Relaxed structures: Im-3m Li(100) on Pnma NiSi(011)

8 cells of Li(100) on 3 of NiSi(011), with [01-1] along [100]; the film is strained by +4.0% and −1.0% in the plane and −1.9% along its normal. The learned potential PET-MAD placed the film on the substrate, for up to three pairs of terminations. DFT then relaxed up to 6 Å on each side of the interface, with the rest of the substrate held and the rest of the film rigid, and the same atoms of each slab alone.

The interface (Li56Ni60Si60), relaxed in r2SCAN+rVV10:
176
Lattice="5.109 0 0 0 19.4581 0 0 0 38.4" pbc="T T F"
Si 0.875 1.439 7.1
Si 1.681 4.678 7.092
Si 0.875 7.925 7.1
Si 1.681 11.164 7.092
Si 0.875 14.411 7.1
Si 1.681 17.65 7.092
Ni 2.554 0.145 7.823
Ni 5.108 3.39 7.823
Ni 2.554 6.631 7.823
Ni 5.108 9.876 7.823
Ni 2.554 13.117 7.823
Ni 5.108 16.362 7.823
Ni 2.486 2.756 8.069
Ni 0.07 5.998 8.063
Ni 2.486 9.242 8.069
Ni 0.07 12.484 8.063
Ni 2.486 15.728 8.069
Ni 0.07 18.97 8.063
Si 4.177 1.446 8.745
Si 3.487 4.692 8.742
Si 4.177 7.932 8.745
Si 3.487 11.178 8.742
Si 4.177 14.418 8.745
Si 3.487 17.664 8.742
Si 0.937 2.918 9.808
Si 1.618 6.159 9.807
Si 0.937 9.404 9.808
Si 1.618 12.645 9.807
Si 0.937 15.89 9.808
Si 1.618 19.131 9.807
Ni 2.607 1.607 10.541
Ni 5.057 4.851 10.541
Ni 2.607 8.094 10.541
Ni 5.057 11.337 10.541
Ni 2.607 14.58 10.541
Ni 5.057 17.823 10.541
Ni 0.027 1.036 10.868
Ni 2.529 4.28 10.871
Ni 0.027 7.522 10.868
Ni 2.529 10.766 10.871
Ni 0.027 14.008 10.868
Ni 2.529 17.252 10.871
Si 4.188 2.966 11.652
Si 3.477 6.21 11.65
Si 4.188 9.451 11.652
Si 3.477 12.696 11.65
Si 4.188 15.938 11.652
Si 3.477 19.182 11.65
Si 1.64 1.331 12.594
Si 0.914 4.574 12.594
Si 1.64 7.817 12.594
Si 0.914 11.06 12.594
Si 1.64 14.303 12.594
Si 0.914 17.546 12.594
Ni 5.068 0.033 13.37
Ni 2.595 3.276 13.37
Ni 5.068 6.519 13.37
Ni 2.595 9.762 13.37
Ni 5.068 13.005 13.37
Ni 2.595 16.248 13.37
Ni 0.041 2.69 13.72
Ni 2.513 5.933 13.72
Ni 0.041 9.176 13.72
Ni 2.513 12.419 13.72
Ni 0.041 15.662 13.72
Ni 2.513 18.905 13.72
Si 3.469 1.392 14.496
Si 4.195 4.635 14.496
Si 3.469 7.878 14.496
Si 4.195 11.121 14.496
Si 3.469 14.364 14.496
Si 4.195 17.607 14.496
Si 1.639 3.001 15.466
Si 0.918 6.234 15.463
Si 1.635 9.481 15.457
Si 0.919 12.728 15.459
Si 1.637 15.97 15.464
Si 0.915 19.213 15.461
Ni 5.073 1.691 16.245
Ni 5.077 8.17 16.231
Ni 2.588 11.415 16.226
Ni 5.077 14.657 16.235
Ni 2.588 17.899 16.234
Ni 2.584 4.931 16.259
Ni 2.503 1.104 16.552
Ni 0.039 4.343 16.56
Ni 2.508 7.593 16.555
Ni 0.05 10.841 16.558
Ni 2.507 14.081 16.563
Ni 0.051 17.323 16.566
Si 4.185 6.277 17.331
Si 3.491 9.522 17.319
Si 4.168 12.768 17.336
Si 4.177 19.258 17.328
Si 3.471 3.033 17.354
Si 3.502 16.008 17.351
Si 0.924 1.345 18.386
Si 1.632 4.547 18.407
Si 0.905 7.779 18.377
Si 1.643 11.032 18.371
Si 0.926 14.291 18.382
Si 1.643 17.534 18.384
Ni 2.628 0.017 19.045
Ni 2.627 6.489 19.009
Ni 5.049 9.719 19.021
Ni 5.005 3.254 19.059
Ni 2.616 12.962 19.076
Ni 5.051 16.229 19.103
Ni 0.006 5.878 19.344
Ni 2.544 9.097 19.307
Ni 0.013 12.353 19.323
Ni 2.54 15.63 19.346
Ni 0.027 18.868 19.32
Ni 2.538 2.664 19.381
Si 3.467 11.016 20.131
Si 4.2 14.305 20.115
Si 4.211 1.344 20.183
Si 4.213 7.832 20.188
Si 3.468 17.603 20.159
Si 3.421 4.68 20.277
Li 1.484 0.892 21.036
Li 0.953 4.114 21.063
Li 1.591 7.401 21.113
Li 1.057 10.673 21.117
Li 1.447 14.032 21.124
Li 1.116 17.312 21.202
Li 3.974 12.597 21.912
Li 3.745 15.89 21.942
Li 3.413 2.835 21.953
Li 3.501 9.347 22.117
Li 4.501 6.241 22.169
Li 3.83 19.149 22.199
Li 0.487 2.009 23.288
Li 2.425 4.803 23.259
Li 1.364 12.314 23.719
Li 1.302 15.476 23.845
Li 0.685 8.978 24.161
Li 4.136 14.069 24.15
Li 3.622 11.046 24.427
Li 0.864 18.773 24.363
Li 3.479 17.113 24.48
Li 3.047 7.162 24.633
Li 2.98 1.871 24.724
Li 0.087 4.5 24.697
Li 0.368 1.992 26.423
Li 2.922 4.425 26.423
Li 0.368 6.857 26.423
Li 2.922 9.289 26.423
Li 0.368 11.721 26.423
Li 2.922 14.154 26.423
Li 0.368 16.586 26.423
Li 2.922 19.018 26.423
Li 2.921 1.994 28.077
Li 0.366 4.426 28.077
Li 2.921 6.858 28.077
Li 0.366 9.29 28.077
Li 2.921 11.723 28.077
Li 0.366 14.155 28.077
Li 2.921 16.587 28.077
Li 0.366 19.02 28.077
Li 0.365 1.998 29.709
Li 2.919 4.431 29.709
Li 0.365 6.863 29.709
Li 2.919 9.295 29.709
Li 0.365 11.727 29.709
Li 2.919 14.16 29.709
Li 0.365 16.592 29.709
Li 2.919 19.024 29.709
Li 2.915 1.999 31.523
Li 0.361 4.431 31.523
Li 2.915 6.864 31.523
Li 0.361 9.296 31.523
Li 2.915 11.728 31.523
Li 0.361 14.16 31.523
Li 2.915 16.593 31.523
Li 0.361 19.025 31.523

The strained slab of Im-3m Li(100) alone (Li56), relaxed in r2SCAN+rVV10:
56
Lattice="5.109 0 0 0 19.4581 0 0 0 24" pbc="T T F"
Li 2.942 1.955 6.912
Li 0.389 4.387 6.93
Li 2.948 6.807 6.926
Li 0.381 9.244 6.912
Li 2.939 11.68 6.915
Li 0.383 14.107 6.934
Li 2.939 16.512 6.932
Li 0.382 18.955 6.916
Li 0.391 1.94 8.719
Li 2.946 4.377 8.732
Li 0.399 6.817 8.728
Li 2.942 9.244 8.724
Li 0.386 11.665 8.726
Li 2.94 14.099 8.735
Li 0.392 16.541 8.732
Li 2.943 18.969 8.717
Li 2.949 1.941 10.345
Li 0.394 4.371 10.345
Li 2.945 11.667 10.349
Li 0.389 14.1 10.343
Li 2.949 16.533 10.347
Li 0.393 18.967 10.348
Li 2.949 6.807 10.353
Li 0.389 9.235 10.353
Li 0.396 1.936 11.989
Li 2.95 4.368 11.989
Li 0.396 6.801 11.989
Li 2.95 9.233 11.989
Li 0.396 11.665 11.989
Li 2.95 14.097 11.989
Li 0.396 16.53 11.989
Li 2.95 18.962 11.989
Li 2.948 1.937 13.643
Li 0.394 4.37 13.643
Li 2.948 6.802 13.643
Li 0.394 9.234 13.643
Li 2.948 11.667 13.643
Li 0.394 14.099 13.643
Li 2.948 16.531 13.643
Li 0.394 18.963 13.643
Li 0.392 1.942 15.274
Li 2.947 4.375 15.274
Li 0.392 6.807 15.274
Li 2.947 9.239 15.274
Li 0.392 11.671 15.274
Li 2.947 14.104 15.274
Li 0.392 16.536 15.274
Li 2.947 18.968 15.274
Li 2.943 1.943 17.088
Li 0.388 4.375 17.088
Li 2.943 6.808 17.088
Li 0.388 9.24 17.088
Li 2.943 11.672 17.088
Li 0.388 14.104 17.088
Li 2.943 16.537 17.088
Li 0.388 18.969 17.088
